Relaxed structures: I4mm BaSrTi2O6(100) [perovskite (110)] on P63/m Si3N4(10-10)

1 cell of BaSrTi2O6(100) on 2 of Si3N4(10-10), with [010] along [0001]; the film is strained by +4.1% and −4.2% in the plane and +0.6% along its normal. The learned potential PET-MAD placed the film on the substrate, for up to three pairs of terminations. DFT then relaxed up to 6 Å on each side of the interface, with the rest of the substrate held and the rest of the film rigid, and the same atoms of each slab alone.

The interface (7 Ba, 48 N, 42 O, 36 Si, 7 Sr and 14 Ti atoms), relaxed in r2SCAN+rVV10:
154
Lattice="5.8054 0 0 0 7.5971 0 0 0 53.76" pbc="T T F"
N 2.179 3.792 7.413
N 5.082 3.792 7.413
N 2.175 6.566 7.531
N 5.078 6.566 7.531
Si 0.724 7.366 7.592
Si 3.627 7.366 7.592
N 0.725 1.39 7.714
N 3.628 1.39 7.714
Si 2.177 2.332 8.119
Si 5.08 2.332 8.119
Si 2.178 5.009 8.486
Si 5.08 5.009 8.486
N 0.726 5.274 9.442
N 3.629 5.274 9.442
N 2.177 2.349 9.875
N 5.08 2.349 9.875
Si 0.726 2.409 10.818
Si 3.629 2.409 10.818
Si 0.724 5.399 11.178
Si 3.627 5.399 11.178
N 2.175 6.233 11.62
N 5.078 6.233 11.62
N 0.725 1.015 11.837
N 3.628 1.015 11.837
N 0.725 3.803 11.842
N 3.628 3.803 11.842
Si 2.177 0.215 12.329
Si 5.08 0.215 12.329
Si 0.726 3.583 13.565
Si 3.628 3.583 13.565
N 2.177 0 14.043
N 5.08 0 14.043
N 2.177 2.776 14.064
N 5.08 2.776 14.064
N 0.726 5.169 14.265
N 3.628 5.169 14.265
Si 2.177 6.005 14.714
Si 5.08 6.005 14.714
Si 2.177 1.377 15.087
Si 5.08 1.377 15.087
N 0.726 1.406 16.036
N 3.628 1.406 16.036
N 2.177 6.191 16.438
N 5.08 6.191 16.438
Si 0.726 6.22 17.386
Si 3.628 6.22 17.386
Si 0.726 1.592 17.759
Si 3.628 1.592 17.759
N 2.177 2.428 18.208
N 5.08 2.428 18.208
N 0.726 0 18.43
N 3.628 0 18.43
N 0.726 4.821 18.409
N 3.628 4.821 18.409
Si 2.177 4.014 18.908
Si 5.08 4.014 18.908
Si 0.726 7.382 20.144
Si 3.628 7.382 20.144
N 2.18 3.814 20.617
N 5.083 3.812 20.63
N 2.179 6.58 20.646
N 5.08 6.583 20.658
N 0.729 1.383 20.797
N 3.632 1.383 20.802
Si 2.179 2.212 21.259
Si 5.085 2.206 21.266
Si 2.182 5.184 21.687
Si 5.084 5.185 21.7
N 0.737 5.236 22.643
N 3.627 5.219 22.65
N 5.092 2.312 22.992
N 2.179 2.374 22.963
Si 3.617 2.437 23.924
Si 0.752 2.45 23.951
Si 0.766 5.222 24.417
Si 3.606 5.206 24.427
Si 5.094 0.134 24.705
N 0.753 0.892 24.799
N 3.626 0.89 24.776
N 5.086 6.092 24.803
N 2.191 6.1 24.935
N 0.751 3.688 25.056
N 3.602 3.657 25.053
Si 2.191 0.141 25.435
O 2.279 0.448 27.008
O 4.826 4.782 27.37
Ba 3.583 2.645 27.938
O 0.751 2.577 28.113
Ti 0.408 4.516 28.365
O 0.92 6.363 28.394
Ti 0.865 0.724 28.556
Sr 3.51 6.392 28.568
O 5.059 0.688 29.45
O 2.415 4.397 29.689
O 2.122 0.827 29.827
O 5.27 4.401 29.913
O 3.692 6.407 31.058
O 3.777 2.551 31.189
Ti 3.593 4.439 31.182
Ba 0.744 6.34 31.226
Ti 3.657 0.693 31.326
Sr 0.705 2.653 31.265
O 5.138 0.659 32.518
O 2.255 4.488 32.526
O 2.309 0.646 32.588
O 5.106 4.519 32.626
O 0.761 2.589 33.853
O 0.736 6.386 33.938
Ba 3.657 2.578 34.024
Ti 0.742 0.673 34.103
Ti 0.743 4.465 34.103
Sr 3.684 6.361 34.052
O 5.162 0.715 35.348
O 2.168 4.47 35.349
O 5.154 4.457 35.342
O 2.162 0.7 35.355
O 3.639 2.588 36.743
O 3.664 6.387 36.657
Ba 0.754 6.377 36.829
Ti 3.645 0.667 36.908
Sr 0.781 2.563 36.856
Ti 3.645 4.471 36.908
O 2.251 0.659 38.147
O 5.071 0.671 38.153
O 2.26 4.513 38.153
O 5.064 4.499 38.16
O 0.761 2.589 39.462
O 0.736 6.386 39.548
Ba 3.657 2.578 39.633
Ti 0.742 0.673 39.713
Ti 0.743 4.465 39.712
Sr 3.684 6.361 39.661
O 2.162 0.7 40.964
O 5.162 0.715 40.958
O 2.168 4.47 40.958
O 5.154 4.457 40.952
Ti 3.556 0.698 42.441
Sr 0.751 2.577 42.416
O 3.657 2.583 42.383
Ti 3.735 4.462 42.441
Ba 0.751 6.377 42.395
O 3.665 6.383 42.35
O 5.144 0.73 43.7
O 2.165 4.432 43.699
O 2.334 0.683 43.87
O 4.975 4.483 43.874
Sr 3.649 6.379 45.118
Ti 0.4 0.665 45.197
Ti 1.092 4.498 45.195
O 0.759 6.385 45.184
O 0.749 2.579 45.312
Ba 3.653 2.585 45.386
O 4.898 0.548 46.353
O 2.394 4.612 46.356

The strained slab of I4mm BaSrTi2O6(100) [perovskite (110)] alone (7 Ba, 42 O, 7 Sr and 14 Ti atoms), relaxed in r2SCAN+rVV10:
70
Lattice="5.8054 0 0 0 7.5971 0 0 0 33.6" pbc="T T F"
O 2.381 0.573 7.269
O 4.914 4.653 7.269
O 0.765 2.611 8.239
Ba 3.669 2.594 8.236
Ti 1.08 0.705 8.441
Ti 0.428 4.513 8.405
O 0.799 6.391 8.427
Sr 3.652 6.41 8.49
O 4.99 0.707 9.646
O 2.388 4.475 9.697
O 2.138 0.799 9.918
O 5.22 4.428 9.907
O 3.699 6.402 11.12
Ti 3.739 0.706 11.247
Sr 0.753 2.613 11.227
O 3.722 2.598 11.202
Ti 3.594 4.49 11.209
Ba 0.776 6.395 11.213
O 5.151 0.695 12.546
O 2.315 0.661 12.616
O 2.252 4.515 12.55
O 5.108 4.533 12.628
O 0.786 2.607 13.834
O 0.761 6.405 13.92
Ba 3.682 2.597 14.006
Sr 3.708 6.38 14.033
Ti 0.767 0.692 14.085
Ti 0.767 4.484 14.084
O 2.186 0.719 15.336
O 5.187 0.733 15.33
O 2.193 4.488 15.33
O 5.178 4.476 15.324
O 3.688 6.406 16.639
O 3.664 2.607 16.725
Sr 0.805 2.582 16.838
Ba 0.779 6.395 16.81
Ti 3.67 0.685 16.889
Ti 3.67 4.49 16.89
O 2.276 0.677 18.128
O 5.096 0.69 18.135
O 2.284 4.532 18.135
O 5.089 4.517 18.141
O 0.786 2.607 19.444
O 0.761 6.405 19.529
Ba 3.682 2.597 19.615
Sr 3.708 6.38 19.643
Ti 0.767 0.692 19.694
Ti 0.767 4.484 19.694
O 2.186 0.719 20.946
O 5.187 0.733 20.939
O 2.193 4.488 20.939
O 5.178 4.476 20.933
O 3.69 6.401 22.332
Ti 3.58 0.716 22.422
Sr 0.776 2.596 22.398
O 3.682 2.602 22.364
Ti 3.759 4.481 22.422
Ba 0.776 6.396 22.377
O 5.168 0.749 23.681
O 2.189 4.451 23.681
O 2.359 0.702 23.852
O 5 4.502 23.855
Sr 3.673 6.398 25.1
Ti 0.424 0.684 25.179
Ti 1.116 4.516 25.177
O 0.784 6.404 25.166
O 0.774 2.598 25.293
Ba 3.677 2.603 25.368
O 4.923 0.567 26.335
O 2.419 4.631 26.337
